Relaxed surfaces of Ti5Sn2N3 (R-3m)

Miller indices refer to the conventional cell with roughly a = 3.1 Å, c = 48.0 Å. A slab's termination, or an adsorbate's site, needn't be the most stable one. Unless it was free, the lattice is the bulk crystal's, which may come from another functional.

A (01-12) slab (12 N, 8 Sn and 20 Ti atoms), relaxed in r2SCAN with the first 20 atoms held:
40
Lattice="3.0862 0 0 0 16.2205 0 0 0 26.9667" pbc="T T F"
Ti 1.543 13.436 11.016
Ti 0 6.509 11.147
N 1.543 0.726 11.404
Sn 0 11.037 11.647
N 1.543 7.523 12.155
Ti 0 15.633 12.155
Sn 0 4.01 12.663
N 1.543 14.32 12.906
Ti 0 8.537 13.164
Ti 1.543 1.61 13.294
Ti 0 13.142 13.672
Ti 1.543 6.215 13.803
N 0 0.433 14.06
Sn 1.543 10.743 14.304
N 0 7.229 14.812
Ti 1.543 15.34 14.812
Sn 1.543 3.716 15.32
N 0 14.026 15.563
Ti 1.543 8.244 15.82
Ti 0 1.317 15.951
Sn 0 4.575 7.153
Ti 1.543 2.122 8.204
Ti 1.543 6.768 8.665
N 0 0.923 8.756
N 0 7.864 9.463
Ti 1.543 15.952 9.662
Sn 1.543 4.309 9.928
N 0 14.553 10.269
Ti 1.543 8.777 10.524
Ti 0 1.937 10.674
Ti 1.543 12.816 16.292
Ti 0 5.975 16.443
N 1.543 0.199 16.697
Sn 0 10.444 17.039
Ti 0 15.021 17.304
N 1.543 6.888 17.504
N 1.543 13.829 18.21
Ti 0 7.985 18.301
Ti 0 12.63 18.762
Sn 1.543 10.178 19.814

A (01-12) slab (12 N, 8 Sn and 20 Ti atoms), relaxed in r2SCAN with the first 20 atoms held:
40
Lattice="3.0862 0 0 0 16.2205 0 0 0 26.9667" pbc="T T F"
Sn 0 4.575 5.903
Ti 1.543 2.122 6.954
Ti 1.543 6.768 7.415
N 0 0.923 7.506
N 0 7.864 8.213
Ti 1.543 15.952 8.412
Sn 1.543 4.309 8.678
N 0 14.553 9.019
Ti 1.543 8.777 9.274
Ti 0 1.937 9.424
Ti 1.543 13.436 9.766
Ti 0 6.509 9.897
N 1.543 0.726 10.154
Sn 0 11.037 10.397
N 1.543 7.523 10.905
Ti 0 15.633 10.905
Sn 0 4.01 11.413
N 1.543 14.32 11.656
Ti 0 8.537 11.914
Ti 1.543 1.61 12.044
Ti 0 13.116 12.424
Ti 1.543 6.184 12.527
N 0 0.431 12.828
Sn 1.543 10.722 13.053
N 0 7.212 13.533
Ti 1.543 15.304 13.484
N 0 14.022 14.25
Sn 1.543 3.671 14.474
Ti 1.543 8.265 14.517
Ti 0 1.223 14.68
Ti 1.543 12.8 15.009
Ti 0 6.022 15.216
N 1.543 0.119 15.421
Sn 0 10.447 15.765
Ti 0 14.97 16.018
N 1.543 6.956 16.254
N 1.543 13.799 16.94
Ti 0 8.029 17.049
Ti 0 12.613 17.491
Sn 1.543 10.191 18.555

A (01-12) slab with CO added as an adsorbate (1 C, 24 N, 1 O, 16 Sn and 40 Ti atoms), relaxed in r2SCAN with the first 40 atoms held:
82
Lattice="6.1724 0 0 0 16.2205 0 0 0 26.9667" pbc="T T F"
Sn 0 4.575 5.903
Sn 3.086 4.575 5.903
Ti 1.543 2.122 6.954
Ti 4.629 2.122 6.954
Ti 1.543 6.768 7.415
Ti 4.629 6.768 7.415
N 0 0.923 7.506
N 3.086 0.923 7.506
N 0 7.864 8.213
N 3.086 7.864 8.213
Ti 1.543 15.952 8.412
Ti 4.629 15.952 8.412
Sn 1.543 4.309 8.678
Sn 4.629 4.309 8.678
N 0 14.553 9.019
N 3.086 14.553 9.019
Ti 1.543 8.777 9.274
Ti 4.629 8.777 9.274
Ti 0 1.937 9.424
Ti 3.086 1.937 9.424
Ti 1.543 13.436 9.766
Ti 4.629 13.436 9.766
Ti 0 6.509 9.897
Ti 3.086 6.509 9.897
N 1.543 0.726 10.154
N 4.629 0.726 10.154
Sn 0 11.037 10.397
Sn 3.086 11.037 10.397
N 1.543 7.523 10.905
N 4.629 7.523 10.905
Ti 0 15.633 10.905
Ti 3.086 15.633 10.905
Sn 0 4.01 11.413
Sn 3.086 4.01 11.413
N 1.543 14.32 11.656
N 4.629 14.32 11.656
Ti 0 8.537 11.914
Ti 3.086 8.537 11.914
Ti 1.543 1.61 12.044
Ti 4.629 1.61 12.044
Ti 0.002 13.116 12.429
Ti 3.088 13.114 12.431
Ti 1.545 6.192 12.532
Ti 4.629 6.186 12.534
N 3.086 0.426 12.826
N 6.172 0.426 12.825
Sn 1.542 10.718 13.068
Sn 4.628 10.721 13.07
N 0 7.227 13.539
N 3.089 7.229 13.545
Ti 1.542 15.305 13.482
Ti 4.627 15.3 13.481
N 3.087 14.015 14.251
N 6.171 14.013 14.251
Sn 1.544 3.665 14.461
Sn 4.626 3.67 14.457
Ti 1.54 8.257 14.526
Ti 4.635 8.263 14.541
Ti 3.085 1.22 14.675
Ti 6.169 1.222 14.673
Ti 1.549 12.78 15.017
Ti 4.635 12.778 15.024
Ti 0.014 6.014 15.197
Ti 3.071 6.023 15.209
N 1.54 0.122 15.415
N 4.627 0.122 15.416
Sn 0.025 10.4 15.835
Sn 3.109 10.394 15.833
Ti 3.083 14.975 16.009
Ti 6.168 14.978 16.006
N 4.633 6.899 16.116
N 1.543 6.97 16.241
N 1.532 13.817 16.934
N 4.618 13.81 16.936
Ti 6.086 7.933 17.195
Ti 3.18 7.968 17.215
Ti 3.067 12.629 17.482
Ti 6.163 12.646 17.489
C 4.488 7.327 18.619
Sn 1.453 10.215 18.599
Sn 4.576 10.326 18.669
O 5.561 6.887 18.981

A (01-12) slab with CO added as an adsorbate (1 C, 24 N, 1 O, 16 Sn and 40 Ti atoms), relaxed in r2SCAN with the first 40 atoms held:
82
Lattice="6.1724 0 0 0 16.2205 0 0 0 26.9667" pbc="T T F"
Sn 0 4.575 5.903
Sn 3.086 4.575 5.903
Ti 1.543 2.122 6.954
Ti 4.629 2.122 6.954
Ti 1.543 6.768 7.415
Ti 4.629 6.768 7.415
N 0 0.923 7.506
N 3.086 0.923 7.506
N 0 7.864 8.213
N 3.086 7.864 8.213
Ti 1.543 15.952 8.412
Ti 4.629 15.952 8.412
Sn 1.543 4.309 8.678
Sn 4.629 4.309 8.678
N 0 14.553 9.019
N 3.086 14.553 9.019
Ti 1.543 8.777 9.274
Ti 4.629 8.777 9.274
Ti 0 1.937 9.424
Ti 3.086 1.937 9.424
Ti 1.543 13.436 9.766
Ti 4.629 13.436 9.766
Ti 0 6.509 9.897
Ti 3.086 6.509 9.897
N 1.543 0.726 10.154
N 4.629 0.726 10.154
Sn 0 11.037 10.397
Sn 3.086 11.037 10.397
N 1.543 7.523 10.905
N 4.629 7.523 10.905
Ti 0 15.633 10.905
Ti 3.086 15.633 10.905
Sn 0 4.01 11.413
Sn 3.086 4.01 11.413
N 1.543 14.32 11.656
N 4.629 14.32 11.656
Ti 0 8.537 11.914
Ti 3.086 8.537 11.914
Ti 1.543 1.61 12.044
Ti 4.629 1.61 12.044
Ti 0 13.114 12.43
Ti 3.086 13.119 12.426
Ti 1.539 6.185 12.531
Ti 4.633 6.185 12.531
N 0 0.428 12.828
N 3.086 0.428 12.828
Sn 1.543 10.719 13.056
Sn 4.63 10.719 13.056
N 0 7.21 13.542
N 3.086 7.218 13.537
Ti 1.543 15.304 13.484
Ti 4.629 15.305 13.484
N 0 14.017 14.252
N 3.086 14.015 14.252
Sn 1.541 3.67 14.476
Sn 4.632 3.67 14.477
Ti 1.542 8.257 14.518
Ti 4.63 8.257 14.517
Ti 0 1.219 14.68
Ti 3.086 1.221 14.68
Ti 1.542 12.784 15.015
Ti 4.63 12.784 15.015
Ti 0 6.025 15.235
Ti 3.087 6.018 15.209
N 1.543 0.117 15.42
N 4.629 0.117 15.42
Sn 0 10.41 15.793
Sn 3.087 10.436 15.783
Ti 0 14.968 16.014
Ti 3.086 14.969 16.013
N 1.558 6.955 16.231
N 4.615 6.956 16.232
N 1.544 13.799 16.938
N 4.629 13.8 16.938
Ti 0.001 7.998 17.147
Ti 3.086 8.005 17.067
Ti 0 12.61 17.485
Ti 3.086 12.623 17.499
Sn 1.559 10.207 18.568
Sn 4.614 10.206 18.568
C 0.012 7.02 19.019
O 0.019 6.488 20.035
